Relaxed structures from a DFT study of AlMe2Cl adsorbed on Si(100)-(2×1), with one Br on each dimer atom

They can include metastable forms and reference structures, such as a clean host or a free molecule. Learned potentials proposed many of the starting structures, and made any amorphous part.

A slab (AlBr8C2ClH22Si56), relaxed in r2SCAN+rVV10 with the first 32 atoms held:
90
Lattice="10.8715 0 0 0 10.8715 0 0 0 32" pbc="T T F"
H 0.806 0.806 5.004
H 6.24 0.804 5
H 1.912 1.912 5.004
H 7.349 1.914 5
H 3.524 3.524 5.004
H 8.958 3.522 5
H 4.63 4.63 5.004
H 10.067 4.632 5
H 0.804 6.24 5
H 6.242 6.242 5.004
H 1.914 7.349 5
H 7.348 7.348 5.004
H 3.522 8.958 5
H 8.959 8.959 5.004
H 4.632 10.067 5
H 10.066 10.066 5.004
Si 0 0 5.927
Si 5.436 0 5.927
Si 2.718 2.718 5.927
Si 8.154 2.718 5.927
Si 0 5.436 5.927
Si 5.436 5.436 5.927
Si 2.718 8.154 5.927
Si 8.154 8.154 5.927
Si 4.077 1.359 7.286
Si 9.513 1.359 7.286
Si 1.359 4.077 7.286
Si 6.795 4.077 7.286
Si 4.077 6.795 7.286
Si 9.513 6.795 7.286
Si 1.359 9.513 7.286
Si 6.795 9.513 7.286
Si 8.132 0.022 8.643
Si 5.459 2.695 8.642
Si 10.85 2.74 8.645
Si 8.176 5.415 8.64
Si 2.696 5.457 8.643
Si 0.021 8.133 8.643
Si 5.414 8.176 8.645
Si 2.74 10.85 8.64
Si 1.36 1.355 9.921
Si 4.08 4.077 9.92
Si 6.8 6.796 9.92
Si 9.512 9.513 9.924
Si 6.795 1.358 10.079
Si 9.508 4.079 10.078
Si 1.358 6.795 10.077
Si 4.074 9.516 10.078
Si 2.724 2.714 11.238
Si 5.444 5.434 11.239
Si 8.155 8.154 11.247
Si 0.001 10.87 11.246
Si 5.435 0 11.478
Si 8.151 2.719 11.477
Si 10.865 5.442 11.473
Si 2.713 8.158 11.473
Si 9.578 1.295 12.721
Si 4.011 1.425 12.732
Si 1.41 3.999 12.705
Si 6.728 4.143 12.733
Si 4.151 6.736 12.708
Si 9.447 6.866 12.734
Si 6.855 9.443 12.725
Si 1.286 9.573 12.733
Si 2.213 0.498 13.934
Si 0.506 2.208 13.937
Si 4.923 3.229 13.945
Si 3.215 4.93 13.878
Si 7.656 5.934 13.945
Si 5.946 7.642 13.943
Si 8.647 10.378 13.93
Si 10.354 8.668 13.956
Br 2.636 5.643 15.929
Br 8.107 0.082 16.005
Br 0.033 2.769 16.029
Br 8.197 5.407 16.029
Br 5.454 8.15 16.049
Br 2.739 10.833 16.024
Br 5.369 2.783 16.074
Br 10.808 8.177 16.07
H 2.602 2.424 17.889
Cl 0.257 5.273 18.711
H 3.166 7.221 18.75
Al 2.335 4.794 18.791
H 4.535 6.101 18.79
C 2.781 2.909 18.852
H 3.827 2.739 19.117
C 3.527 6.281 19.173
H 2.158 2.389 19.585
H 3.614 6.43 20.255

A slab (AlBr8C2ClH22Si56), relaxed in r2SCAN+rVV10 with the first 32 atoms held:
90
Lattice="10.8715 0 0 0 10.8715 0 0 0 32" pbc="T T F"
H 0.806 0.806 5.004
H 6.24 0.804 5
H 1.912 1.912 5.004
H 7.349 1.914 5
H 3.524 3.524 5.004
H 8.958 3.522 5
H 4.63 4.63 5.004
H 10.067 4.632 5
H 0.804 6.24 5
H 6.242 6.242 5.004
H 1.914 7.349 5
H 7.348 7.348 5.004
H 3.522 8.958 5
H 8.959 8.959 5.004
H 4.632 10.067 5
H 10.066 10.066 5.004
Si 0 0 5.927
Si 5.436 0 5.927
Si 2.718 2.718 5.927
Si 8.154 2.718 5.927
Si 0 5.436 5.927
Si 5.436 5.436 5.927
Si 2.718 8.154 5.927
Si 8.154 8.154 5.927
Si 4.077 1.359 7.286
Si 9.513 1.359 7.286
Si 1.359 4.077 7.286
Si 6.795 4.077 7.286
Si 4.077 6.795 7.286
Si 9.513 6.795 7.286
Si 1.359 9.513 7.286
Si 6.795 9.513 7.286
Si 8.132 0.022 8.643
Si 5.459 2.695 8.642
Si 10.849 2.74 8.645
Si 8.176 5.414 8.64
Si 2.696 5.457 8.643
Si 0.021 8.133 8.643
Si 5.414 8.176 8.645
Si 2.74 10.85 8.64
Si 1.358 1.354 9.92
Si 4.077 4.074 9.92
Si 6.799 6.794 9.921
Si 9.512 9.513 9.924
Si 6.796 1.359 10.079
Si 9.509 4.08 10.078
Si 1.359 6.795 10.077
Si 4.075 9.517 10.078
Si 2.72 2.71 11.239
Si 5.441 5.431 11.238
Si 8.155 8.153 11.246
Si 0 10.87 11.247
Si 5.435 0.002 11.477
Si 8.153 2.719 11.478
Si 10.868 5.441 11.473
Si 2.712 8.161 11.473
Si 9.582 1.298 12.726
Si 4.011 1.425 12.732
Si 1.417 4.002 12.708
Si 6.729 4.143 12.732
Si 4.155 6.742 12.705
Si 9.452 6.868 12.733
Si 6.858 9.447 12.723
Si 1.288 9.578 12.734
Si 2.219 0.497 13.944
Si 0.512 2.208 13.944
Si 4.923 3.231 13.944
Si 3.222 4.938 13.878
Si 7.656 5.94 13.933
Si 5.946 7.647 13.939
Si 8.647 10.379 13.93
Si 10.357 8.672 13.957
Br 2.522 5.536 15.926
Br 8.073 0.052 16.005
Br 0.013 2.702 16.05
Br 8.196 5.41 16.021
Br 5.391 8.119 16.033
Br 2.749 10.827 16.028
Br 5.366 2.787 16.075
Br 10.846 8.217 16.071
H 5.756 5.55 17.887
H 2.145 3.497 18.725
H 0.982 4.829 18.778
Al 3.384 5.73 18.802
Cl 2.843 7.793 18.752
C 5.284 5.345 18.85
H 5.49 4.302 19.104
C 1.943 4.478 19.162
H 5.787 5.978 19.587
H 1.824 4.333 20.241

A slab (AlBr8C2ClH22Si56), relaxed in r2SCAN+rVV10 with the first 32 atoms held:
90
Lattice="10.8715 0 0 0 10.8715 0 0 0 32" pbc="T T F"
H 0.806 0.806 5.004
H 6.24 0.804 5
H 1.912 1.912 5.004
H 7.349 1.914 5
H 3.524 3.524 5.004
H 8.958 3.522 5
H 4.63 4.63 5.004
H 10.067 4.632 5
H 0.804 6.24 5
H 6.242 6.242 5.004
H 1.914 7.349 5
H 7.348 7.348 5.004
H 3.522 8.958 5
H 8.959 8.959 5.004
H 4.632 10.067 5
H 10.066 10.066 5.004
Si 0 0 5.927
Si 5.436 0 5.927
Si 2.718 2.718 5.927
Si 8.154 2.718 5.927
Si 0 5.436 5.927
Si 5.436 5.436 5.927
Si 2.718 8.154 5.927
Si 8.154 8.154 5.927
Si 4.077 1.359 7.286
Si 9.513 1.359 7.286
Si 1.359 4.077 7.286
Si 6.795 4.077 7.286
Si 4.077 6.795 7.286
Si 9.513 6.795 7.286
Si 1.359 9.513 7.286
Si 6.795 9.513 7.286
Si 8.132 0.022 8.64
Si 5.458 2.696 8.645
Si 10.851 2.739 8.643
Si 8.176 5.414 8.642
Si 2.696 5.457 8.64
Si 0.022 8.132 8.645
Si 5.413 8.177 8.642
Si 2.74 10.85 8.643
Si 1.36 1.359 9.924
Si 4.073 4.077 9.921
Si 6.794 6.796 9.92
Si 9.514 9.518 9.921
Si 6.797 1.356 10.078
Si 9.513 4.077 10.077
Si 1.363 6.793 10.078
Si 4.076 9.513 10.079
Si 0.001 0.002 11.246
Si 2.717 2.72 11.247
Si 5.431 5.439 11.239
Si 8.151 8.16 11.238
Si 8.159 2.713 11.473
Si 0.005 5.431 11.474
Si 2.719 8.153 11.477
Si 5.437 10.87 11.477
Si 9.586 1.297 12.733
Si 4.014 1.426 12.724
Si 1.423 4.006 12.735
Si 6.721 4.133 12.708
Si 4.142 6.728 12.731
Si 9.455 6.87 12.707
Si 6.861 9.446 12.73
Si 1.292 9.575 12.725
Si 2.224 0.494 13.931
Si 4.927 3.227 13.938
Si 3.217 4.935 13.942
Si 7.652 5.938 13.885
Si 5.948 7.641 13.941
Si 10.363 8.661 13.94
Si 8.657 10.373 13.934
Si 0.516 2.204 13.957
Br 8.301 5.3 15.935
Br 8.126 0.043 16.02
Br 5.439 2.742 16.041
Br 2.693 5.459 16.034
Br 10.856 8.13 16.039
Br 2.779 10.809 16.008
Br 0.048 2.692 16.069
Br 5.501 8.091 16.071
H 8.393 8.559 17.928
H 5.598 5.337 18.278
Al 7.938 6.212 18.815
C 7.96 8.151 18.844
H 6.622 4.016 18.851
C 6.379 5.07 18.995
Cl 9.848 5.278 19.014
H 6.963 8.584 18.958
H 8.58 8.511 19.671
H 5.943 5.171 19.994

A slab (AlBr8C2ClH22Si56), relaxed in r2SCAN+rVV10 with the first 32 atoms held:
90
Lattice="10.8715 0 0 0 10.8715 0 0 0 32" pbc="T T F"
H 0.806 0.806 5.004
H 6.24 0.804 5
H 1.912 1.912 5.004
H 7.349 1.914 5
H 3.524 3.524 5.004
H 8.958 3.522 5
H 4.63 4.63 5.004
H 10.067 4.632 5
H 0.804 6.24 5
H 6.242 6.242 5.004
H 1.914 7.349 5
H 7.348 7.348 5.004
H 3.522 8.958 5
H 8.959 8.959 5.004
H 4.632 10.067 5
H 10.066 10.066 5.004
Si 0 0 5.927
Si 5.436 0 5.927
Si 2.718 2.718 5.927
Si 8.154 2.718 5.927
Si 0 5.436 5.927
Si 5.436 5.436 5.927
Si 2.718 8.154 5.927
Si 8.154 8.154 5.927
Si 4.077 1.359 7.286
Si 9.513 1.359 7.286
Si 1.359 4.077 7.286
Si 6.795 4.077 7.286
Si 4.077 6.795 7.286
Si 9.513 6.795 7.286
Si 1.359 9.513 7.286
Si 6.795 9.513 7.286
Si 8.132 0.022 8.645
Si 5.458 2.696 8.641
Si 10.85 2.74 8.643
Si 8.175 5.415 8.643
Si 2.696 5.458 8.645
Si 0.022 8.132 8.641
Si 5.415 8.176 8.643
Si 2.741 10.849 8.642
Si 1.36 1.358 9.92
Si 4.081 4.078 9.921
Si 6.795 6.795 9.923
Si 9.512 9.509 9.921
Si 6.792 1.361 10.078
Si 9.512 4.078 10.077
Si 1.357 6.797 10.078
Si 4.077 9.512 10.079
Si 2.723 2.715 11.238
Si 5.438 5.436 11.246
Si 8.155 8.152 11.247
Si 0.003 10.867 11.239
Si 5.434 0.001 11.476
Si 8.149 2.723 11.474
Si 10.867 5.44 11.475
Si 2.717 8.155 11.477
Si 9.571 1.287 12.71
Si 4.011 1.426 12.729
Si 1.432 4.017 12.71
Si 6.731 4.149 12.733
Si 4.14 6.728 12.724
Si 9.442 6.858 12.735
Si 6.86 9.448 12.723
Si 1.291 9.577 12.73
Si 2.208 0.509 13.938
Si 0.504 2.213 13.893
Si 4.935 3.223 13.937
Si 3.223 4.929 13.938
Si 5.932 7.657 13.933
Si 10.367 8.655 13.94
Si 8.659 10.365 13.935
Si 7.641 5.948 13.956
Br 8.165 0.014 16.034
Br 5.462 2.7 16.028
Br 10.754 2.849 15.954
Br 2.693 5.434 16.034
Br 0.013 8.139 16.036
Br 5.384 8.204 16.014
Br 2.674 0.045 16.061
Br 8.134 5.467 16.063
H 2.994 2.953 17.895
H 0.018 10.796 18.095
Al 0.717 2.273 18.818
C 2.644 2.505 18.828
C 10.63 0.59 18.923
H 9.547 0.728 18.914
H 3.181 1.562 18.958
Cl 10.452 4.053 19.132
H 2.946 3.181 19.633
H 0.014 0.06 19.847

A slab (AlBr8C2ClH22Si56), relaxed in r2SCAN+rVV10 with the first 32 atoms held:
90
Lattice="10.8715 0 0 0 10.8715 0 0 0 32" pbc="T T F"
H 0.806 0.806 5.004
H 6.24 0.804 5
H 1.912 1.912 5.004
H 7.349 1.914 5
H 3.524 3.524 5.004
H 8.958 3.522 5
H 4.63 4.63 5.004
H 10.067 4.632 5
H 0.804 6.24 5
H 6.242 6.242 5.004
H 1.914 7.349 5
H 7.348 7.348 5.004
H 3.522 8.958 5
H 8.959 8.959 5.004
H 4.632 10.067 5
H 10.066 10.066 5.004
Si 0 0 5.927
Si 5.436 0 5.927
Si 2.718 2.718 5.927
Si 8.154 2.718 5.927
Si 0 5.436 5.927
Si 5.436 5.436 5.927
Si 2.718 8.154 5.927
Si 8.154 8.154 5.927
Si 4.077 1.359 7.286
Si 9.513 1.359 7.286
Si 1.359 4.077 7.286
Si 6.795 4.077 7.286
Si 4.077 6.795 7.286
Si 9.513 6.795 7.286
Si 1.359 9.513 7.286
Si 6.795 9.513 7.286
Si 8.132 0.022 8.643
Si 5.458 2.696 8.644
Si 10.85 2.74 8.642
Si 8.177 5.413 8.642
Si 2.696 5.458 8.642
Si 0.022 8.132 8.644
Si 5.415 8.175 8.642
Si 2.74 10.85 8.643
Si 1.359 1.36 9.921
Si 4.078 4.079 9.922
Si 6.796 6.793 9.92
Si 9.511 9.512 9.922
Si 6.796 1.359 10.079
Si 9.513 4.077 10.077
Si 1.36 6.794 10.079
Si 4.077 9.513 10.077
Si 10.87 0.001 11.242
Si 2.718 2.72 11.241
Si 5.436 5.439 11.243
Si 8.151 8.154 11.243
Si 8.154 2.72 11.476
Si 10.87 5.435 11.476
Si 2.723 8.15 11.475
Si 5.44 10.867 11.475
Si 9.579 1.295 12.726
Si 4.014 1.425 12.717
Si 1.423 4.01 12.726
Si 6.729 4.146 12.725
Si 4.159 6.739 12.729
Si 9.444 6.86 12.725
Si 6.851 9.43 12.729
Si 1.293 9.576 12.717
Si 2.217 0.501 13.923
Si 0.509 2.21 13.936
Si 4.931 3.222 13.93
Si 3.229 4.935 13.918
Si 7.628 5.96 13.925
Si 10.367 8.658 13.93
Si 8.654 10.361 13.918
Si 5.925 7.664 13.993
C 5.533 8.064 15.795
H 4.759 8.835 15.844
Br 5.435 2.698 16.03
Br 10.867 2.725 16.036
Br 2.75 5.496 16.021
Br 8.138 5.452 16.042
Br 0.017 8.154 16.032
Br 2.753 10.835 16.017
Br 8.097 10.845 16.021
H 5.184 7.149 16.28
H 6.452 8.421 16.265
Cl 5.528 10.653 18.599
H 6.281 6.326 18.738
H 7.485 7.624 18.65
Al 5.143 8.594 18.719
Br 2.958 8.043 18.776
C 6.537 7.323 19.101
H 6.694 7.251 20.181

A slab (AlBr8C2ClH22Si56), relaxed in r2SCAN+rVV10 with the first 32 atoms held:
90
Lattice="10.8715 0 0 0 10.8715 0 0 0 32" pbc="T T F"
H 0.806 0.806 5.004
H 6.24 0.804 5
H 1.912 1.912 5.004
H 7.349 1.914 5
H 3.524 3.524 5.004
H 8.958 3.522 5
H 4.63 4.63 5.004
H 10.067 4.632 5
H 0.804 6.24 5
H 6.242 6.242 5.004
H 1.914 7.349 5
H 7.348 7.348 5.004
H 3.522 8.958 5
H 8.959 8.959 5.004
H 4.632 10.067 5
H 10.066 10.066 5.004
Si 0 0 5.927
Si 5.436 0 5.927
Si 2.718 2.718 5.927
Si 8.154 2.718 5.927
Si 0 5.436 5.927
Si 5.436 5.436 5.927
Si 2.718 8.154 5.927
Si 8.154 8.154 5.927
Si 4.077 1.359 7.286
Si 9.513 1.359 7.286
Si 1.359 4.077 7.286
Si 6.795 4.077 7.286
Si 4.077 6.795 7.286
Si 9.513 6.795 7.286
Si 1.359 9.513 7.286
Si 6.795 9.513 7.286
Si 8.133 0.021 8.642
Si 5.458 2.695 8.644
Si 10.849 2.74 8.641
Si 8.175 5.415 8.643
Si 2.695 5.458 8.641
Si 0.023 8.132 8.645
Si 5.414 8.176 8.642
Si 2.74 10.85 8.644
Si 1.356 1.359 9.921
Si 4.078 4.081 9.919
Si 6.797 6.798 9.921
Si 9.51 9.512 9.924
Si 6.796 1.355 10.079
Si 9.513 4.076 10.077
Si 1.362 6.794 10.079
Si 4.079 9.512 10.079
Si 10.869 0 11.245
Si 2.714 2.723 11.237
Si 5.431 5.445 11.239
Si 8.149 8.159 11.247
Si 8.156 2.715 11.474
Si 10.87 5.436 11.474
Si 2.727 8.147 11.478
Si 5.448 10.861 11.479
Si 9.575 1.289 12.733
Si 4.01 1.42 12.706
Si 1.419 4.009 12.727
Si 6.737 4.156 12.709
Si 4.171 6.746 12.739
Si 9.443 6.859 12.72
Si 6.849 9.422 12.746
Si 1.295 9.573 12.717
Si 2.215 0.502 13.919
Si 0.504 2.209 13.939
Si 4.918 3.241 13.883
Si 3.217 4.949 13.921
Si 7.635 5.959 13.929
Si 10.369 8.653 13.928
Si 8.655 10.355 13.935
Si 5.931 7.66 14.026
C 5.546 8.04 15.816
H 4.766 8.798 15.896
Br 5.574 2.597 15.958
Br 10.869 2.713 16.042
Br 8.163 5.408 16.021
Br 2.748 5.461 16.036
Br 0.023 8.132 16.024
Br 2.77 10.849 16.015
Br 8.148 10.84 16.049
H 5.213 7.134 16.325
H 6.444 8.405 16.316
H 2.527 2.918 17.877
Al 4.921 3.25 18.677
C 3.087 2.665 18.779
Br 5.457 5.443 18.847
H 3.023 1.586 18.927
Cl 6.503 1.929 19.144
H 2.588 3.154 19.62

A slab (AlBr8C2ClH22Si56), relaxed in r2SCAN+rVV10 with the first 32 atoms held:
90
Lattice="10.8715 0 0 0 10.8715 0 0 0 32" pbc="T T F"
H 0.806 0.806 5.004
H 6.24 0.804 5
H 1.912 1.912 5.004
H 7.349 1.914 5
H 3.524 3.524 5.004
H 8.958 3.522 5
H 4.63 4.63 5.004
H 10.067 4.632 5
H 0.804 6.24 5
H 6.242 6.242 5.004
H 1.914 7.349 5
H 7.348 7.348 5.004
H 3.522 8.958 5
H 8.959 8.959 5.004
H 4.632 10.067 5
H 10.066 10.066 5.004
Si 0 0 5.927
Si 5.436 0 5.927
Si 2.718 2.718 5.927
Si 8.154 2.718 5.927
Si 0 5.436 5.927
Si 5.436 5.436 5.927
Si 2.718 8.154 5.927
Si 8.154 8.154 5.927
Si 4.077 1.359 7.286
Si 9.513 1.359 7.286
Si 1.359 4.077 7.286
Si 6.795 4.077 7.286
Si 4.077 6.795 7.286
Si 9.513 6.795 7.286
Si 1.359 9.513 7.286
Si 6.795 9.513 7.286
Si 8.132 0.022 8.644
Si 5.458 2.696 8.642
Si 10.849 2.741 8.642
Si 8.176 5.414 8.642
Si 2.696 5.458 8.644
Si 0.022 8.132 8.643
Si 5.414 8.176 8.643
Si 2.74 10.85 8.643
Si 1.358 1.361 9.92
Si 4.076 4.075 9.922
Si 6.795 6.794 9.921
Si 9.515 9.514 9.922
Si 6.795 1.36 10.079
Si 9.513 4.077 10.077
Si 1.358 6.795 10.079
Si 4.077 9.513 10.077
Si 0.003 0 11.243
Si 2.718 2.715 11.243
Si 5.437 5.434 11.241
Si 8.156 8.153 11.242
Si 5.432 0.004 11.475
Si 8.156 2.719 11.476
Si 0 5.434 11.476
Si 2.714 8.158 11.475
Si 9.582 1.294 12.725
Si 3.995 1.415 12.729
Si 1.425 4.008 12.725
Si 6.731 4.144 12.726
Si 4.141 6.729 12.717
Si 9.447 6.859 12.726
Si 6.861 9.45 12.717
Si 1.304 9.595 12.729
Si 0.526 2.193 13.925
Si 4.926 3.219 13.918
Si 3.224 4.932 13.93
Si 7.646 5.944 13.936
Si 5.937 7.653 13.923
Si 10.372 8.665 13.918
Si 8.659 10.367 13.93
Si 2.229 0.49 13.992
C 2.623 0.089 15.794
H 3.398 10.191 15.842
Br 8.138 0 16.032
Br 0.017 2.702 16.042
Br 5.404 2.657 16.021
Br 8.159 5.428 16.036
Br 2.72 5.455 16.031
Br 0.057 8.181 16.021
Br 5.402 8.191 16.017
H 2.972 1.005 16.279
H 1.705 10.602 16.265
Cl 2.626 8.373 18.598
H 0.67 0.533 18.65
H 1.875 1.83 18.737
Al 3.011 10.432 18.718
Br 5.196 0.111 18.777
C 1.619 0.833 19.1
H 1.463 0.906 20.18
